Relaxed structures: C2/c GdNbO4(010) on R-3m Bi2GeTe4(0001)

3 cells of GdNbO4(010) on 5 of Bi2GeTe4(0001), with [102] along [10-10]; the film is strained by +3.0% and −2.8% in the plane and +0.4% along its normal. The learned potential PET-MAD placed the film on the substrate, for up to three pairs of terminations. DFT then relaxed up to 6 Å on each side of the interface, with the rest of the substrate held and the rest of the film rigid, and the same atoms of each slab alone.

The interface (20 Bi, 24 Gd, 10 Ge, 24 Nb, 96 O and 40 Te atoms), relaxed in r2SCAN+rVV10:
214
Lattice="0 7.5043 0 -10.8315 -3.7521 0 0 0 64" pbc="T T F"
Te -8.662 -2.5 7.69
Te -10.829 1.252 7.69
Te -6.496 1.252 7.69
Te -2.163 1.252 7.69
Te -4.33 5.005 7.69
Bi -10.826 -3.751 9.433
Bi -8.66 0.001 9.433
Bi -4.327 0.001 9.433
Bi -6.493 3.754 9.433
Bi -2.161 3.754 9.433
Te -10.829 -1.249 11.541
Te -6.497 -1.249 11.541
Te -8.663 2.503 11.541
Te -4.331 2.503 11.541
Te -2.164 6.255 11.541
Ge -8.665 -2.501 13.178
Ge -6.499 1.251 13.178
Ge -2.166 1.251 13.178
Ge -4.333 5.003 13.178
Ge 0 5.003 13.178
Te -8.665 0 14.825
Te -4.333 0 14.825
Te 0 0 14.825
Te -6.499 3.752 14.825
Te -2.166 3.752 14.825
Bi -6.499 -1.251 16.918
Bi -8.665 2.501 16.918
Bi -4.333 2.501 16.918
Bi 0 2.501 16.918
Bi -2.166 6.254 16.918
Te -8.665 -2.501 18.663
Te -6.499 1.251 18.663
Te -2.166 1.251 18.663
Te -4.333 5.003 18.663
Te 0 5.003 18.663
Te -8.665 0 21.785
Te -4.333 0 21.785
Te 0 0 21.785
Te -6.499 3.752 21.785
Te -2.166 3.752 21.785
Bi -6.499 -1.251 23.53
Bi -8.665 2.501 23.53
Bi -4.333 2.501 23.53
Bi 0 2.501 23.53
Bi -2.166 6.254 23.53
Te -8.665 -2.501 25.623
Te -6.499 1.251 25.623
Te -2.166 1.251 25.623
Te -4.333 5.003 25.623
Te 0 5.003 25.623
Ge -8.665 0 27.27
Ge -4.333 0 27.27
Ge 0 0 27.27
Ge -6.499 3.752 27.27
Ge -2.166 3.752 27.27
Te -6.498 -1.25 28.889
Te -8.659 2.496 28.928
Te -4.327 2.503 28.9
Te -0.006 2.538 28.933
Te -2.18 6.262 28.936
Bi -8.661 -2.48 31.028
Bi -6.511 1.276 30.975
Bi -4.33 5.027 30.995
Bi 0 5.038 31.009
Bi -2.178 1.277 31.054
Te -8.652 0.025 32.709
Te -6.54 3.721 32.744
Te -2.191 3.796 32.74
Te -10.817 -3.666 32.77
Te -4.309 -0.026 32.755
O -5.635 -1.918 35.272
O -8.606 -1.837 35.278
O -2.021 1.78 35.271
O -9.241 1.885 35.271
O -4.991 1.996 35.265
O -1.377 5.769 35.272
Gd -10.733 -1.88 36.185
Gd -7.113 1.922 36.181
Gd -3.505 5.666 36.175
Nb -7.118 -1.855 36.332
Nb -10.727 1.911 36.329
Nb -3.507 1.9 36.323
O -6.985 -0.109 37.145
O -3.348 3.641 37.139
O -0.041 3.913 37.128
O -3.664 0.167 37.161
O -10.592 3.634 37.194
O -7.245 3.919 37.185
O -9.082 -1.653 37.935
O -8.765 1.704 37.932
O -1.546 1.7 37.939
O -5.465 2.103 37.934
O -5.15 5.456 37.935
O -1.863 5.854 37.938
Nb -8.919 0.025 38.804
Nb -1.697 0.023 38.817
Nb -5.317 3.781 38.81
Gd -5.309 0.028 38.949
Gd -1.703 3.777 38.944
Gd -8.922 3.777 38.959
O -7.434 -0.258 39.881
O -10.41 0.312 39.874
O -3.189 0.309 39.887
O -3.823 3.493 39.878
O -6.797 4.059 39.895
O -0.214 7.249 39.899
O -9.215 -2.172 40.739
O -5.017 -1.529 40.739
O -5.605 1.58 40.739
O -8.628 2.223 40.739
O -1.407 2.223 40.739
O -1.994 5.333 40.739
Gd -7.116 -1.851 41.671
Gd -10.727 1.901 41.671
Gd -3.506 1.901 41.671
Nb -10.727 -1.851 41.788
Nb -7.117 1.901 41.788
Nb -3.506 5.653 41.788
O -10.507 -0.211 42.696
O -3.287 -0.211 42.696
O -7.337 0.26 42.696
O -0.116 0.26 42.696
O -6.897 3.541 42.696
O -3.727 4.012 42.696
O -8.701 -2.088 43.447
O -5.532 -1.615 43.443
O -5.09 1.664 43.447
O -9.143 2.137 43.443
O -1.921 2.137 43.443
O -1.48 5.417 43.447
Nb -5.312 0.024 44.355
Nb -8.923 3.776 44.355
Nb -1.702 3.776 44.355
Gd -8.923 0.026 44.469
Gd -1.702 0.026 44.469
Gd -5.312 3.778 44.469
O -10.436 -3.404 45.401
O -3.799 -0.297 45.401
O -6.825 0.348 45.401
O -7.409 3.455 45.401
O -0.188 3.455 45.401
O -3.215 4.1 45.401
O -8.628 -1.529 46.27
O -9.215 1.58 46.27
O -1.994 1.58 46.27
O -5.017 2.223 46.27
O -5.605 5.333 46.27
O -1.407 5.975 46.27
Gd -10.727 -1.851 47.202
Gd -7.116 1.901 47.202
Gd -3.506 5.653 47.202
Nb -7.117 -1.851 47.319
Nb -10.727 1.901 47.319
Nb -3.506 1.901 47.319
O -6.897 -0.211 48.227
O -3.727 0.26 48.227
O -10.507 3.541 48.227
O -3.287 3.541 48.227
O -7.337 4.012 48.227
O -0.116 4.012 48.227
O -9.143 -1.615 48.974
O -8.701 1.665 48.977
O -1.48 1.664 48.977
O -5.532 2.137 48.974
O -5.09 5.417 48.977
O -1.921 5.889 48.974
Nb -8.923 0.024 49.886
Nb -1.702 0.024 49.886
Nb -5.312 3.776 49.886
Gd -5.312 0.026 50
Gd -8.923 3.778 50
Gd -1.702 3.778 50
O -7.409 -0.297 50.932
O -10.436 0.348 50.931
O -3.215 0.348 50.931
O -3.799 3.455 50.932
O -6.825 4.101 50.931
O -0.188 7.207 50.932
O -9.225 -2.155 51.769
O -5.011 -1.545 51.77
O -5.614 1.597 51.769
O -8.621 2.208 51.77
O -1.4 2.208 51.77
O -2.004 5.349 51.769
Gd -7.118 -1.849 52.703
Gd -10.728 1.903 52.703
Gd -3.507 1.903 52.703
Nb -10.728 -1.85 52.822
Nb -7.117 1.902 52.822
Nb -3.507 5.654 52.822
O -10.546 -0.172 53.688
O -3.325 -0.172 53.688
O -7.308 0.224 53.686
O -0.087 0.224 53.686
O -6.935 3.58 53.688
O -3.698 3.976 53.686
O -8.774 -2.005 54.492
O -5.473 -1.691 54.495
O -5.163 1.747 54.492
O -9.084 2.061 54.495
O -1.863 2.061 54.495
O -1.553 5.499 54.492
Gd -8.931 0.028 55.383
Nb -5.319 0.028 55.358
Gd -1.71 0.028 55.383
Nb -8.93 3.78 55.358
Gd -5.32 3.78 55.383
Nb -1.708 3.78 55.358
O -3.794 -0.041 56.367
O -6.846 0.099 56.365
O -7.404 3.711 56.367
O -0.184 3.711 56.367
O -10.457 3.851 56.365
O -3.236 3.851 56.365

The strained slab of C2/c GdNbO4(010) alone (24 Gd, 24 Nb and 96 O atoms), relaxed in r2SCAN+rVV10:
144
Lattice="0 7.5043 0 -10.8315 -3.7521 0 0 0 34.56" pbc="T T F"
O -5.614 -1.921 6.699
O -8.61 -1.777 6.699
O -9.225 1.831 6.699
O -2.004 1.831 6.699
O -4.999 1.975 6.699
O -1.389 5.728 6.699
Gd -10.723 -1.85 7.644
Gd -7.112 1.902 7.644
Gd -3.502 5.654 7.644
Nb -7.112 -1.849 7.737
Nb -10.723 1.903 7.737
Nb -3.502 1.903 7.737
O -6.967 -0.124 8.595
O -3.646 0.177 8.594
O -10.578 3.628 8.595
O -3.357 3.628 8.595
O -7.257 3.929 8.594
O -0.036 3.929 8.593
O -9.09 -1.648 9.385
O -8.744 1.701 9.385
O -1.523 1.701 9.385
O -5.479 2.104 9.385
O -5.133 5.453 9.385
O -1.869 5.856 9.385
Nb -8.915 0.026 10.258
Nb -1.694 0.026 10.258
Nb -5.305 3.778 10.258
Gd -5.305 0.026 10.39
Gd -8.916 3.778 10.39
Gd -1.695 3.778 10.39
O -7.426 -0.26 11.33
O -10.405 0.312 11.329
O -3.184 0.312 11.329
O -3.816 3.492 11.33
O -6.795 4.065 11.329
O -0.205 7.244 11.33
O -9.209 -2.171 12.184
O -5.011 -1.529 12.184
O -5.599 1.581 12.184
O -8.622 2.223 12.184
O -1.401 2.223 12.184
O -1.988 5.333 12.184
Gd -7.11 -1.85 13.116
Gd -10.721 1.902 13.116
Gd -3.5 1.902 13.116
Nb -10.721 -1.851 13.233
Nb -7.111 1.902 13.233
Nb -3.5 5.654 13.233
O -10.501 -0.21 14.141
O -3.281 -0.21 14.141
O -7.331 0.26 14.141
O -0.11 0.26 14.141
O -6.891 3.542 14.141
O -3.721 4.013 14.141
O -8.695 -2.087 14.892
O -5.526 -1.615 14.888
O -5.084 1.665 14.892
O -9.136 2.137 14.888
O -1.915 2.138 14.888
O -1.474 5.417 14.892
Nb -5.306 0.025 15.8
Nb -8.917 3.777 15.8
Nb -1.696 3.777 15.8
Gd -8.917 0.026 15.914
Gd -1.696 0.026 15.914
Gd -5.306 3.778 15.914
O -10.43 -3.403 16.846
O -3.793 -0.296 16.846
O -6.819 0.349 16.846
O -7.403 3.456 16.846
O -0.182 3.456 16.846
O -3.209 4.101 16.846
O -8.622 -1.529 17.715
O -9.209 1.581 17.715
O -1.988 1.581 17.715
O -5.011 2.223 17.715
O -5.599 5.333 17.715
O -1.401 5.976 17.715
Gd -10.721 -1.85 18.647
Gd -7.11 1.902 18.647
Gd -3.5 5.654 18.647
Nb -7.111 -1.851 18.764
Nb -10.721 1.901 18.764
Nb -3.5 1.901 18.764
O -6.891 -0.21 19.672
O -3.721 0.26 19.672
O -10.501 3.542 19.672
O -3.281 3.542 19.672
O -7.331 4.013 19.672
O -0.11 4.013 19.672
O -9.136 -1.615 20.419
O -8.695 1.665 20.422
O -1.474 1.665 20.422
O -5.526 2.138 20.419
O -5.084 5.417 20.422
O -1.915 5.89 20.419
Nb -8.917 0.025 21.331
Nb -1.696 0.025 21.331
Nb -5.306 3.777 21.331
Gd -5.306 0.026 21.445
Gd -8.917 3.779 21.445
Gd -1.696 3.778 21.445
O -7.403 -0.296 22.377
O -10.43 0.349 22.376
O -3.209 0.349 22.376
O -3.793 3.456 22.377
O -6.819 4.101 22.376
O -0.182 7.208 22.377
O -9.219 -2.154 23.214
O -5.005 -1.544 23.215
O -5.608 1.598 23.214
O -8.615 2.208 23.215
O -1.394 2.208 23.215
O -1.998 5.35 23.214
Gd -7.112 -1.849 24.148
Gd -10.722 1.903 24.148
Gd -3.501 1.903 24.148
Nb -10.722 -1.85 24.267
Nb -7.111 1.903 24.267
Nb -3.501 5.655 24.267
O -10.54 -0.171 25.132
O -3.319 -0.171 25.132
O -7.302 0.225 25.131
O -0.081 0.225 25.131
O -6.929 3.581 25.132
O -3.692 3.977 25.131
O -8.768 -2.005 25.937
O -5.467 -1.69 25.94
O -5.157 1.748 25.937
O -9.078 2.062 25.94
O -1.857 2.062 25.94
O -1.547 5.5 25.937
Gd -8.925 0.028 26.828
Nb -5.313 0.029 26.803
Gd -1.704 0.028 26.828
Nb -8.924 3.781 26.803
Gd -5.314 3.78 26.828
Nb -1.702 3.781 26.803
O -3.788 -0.04 27.812
O -6.84 0.1 27.81
O -7.399 3.712 27.812
O -0.177 3.712 27.812
O -10.451 3.852 27.81
O -3.23 3.852 27.81
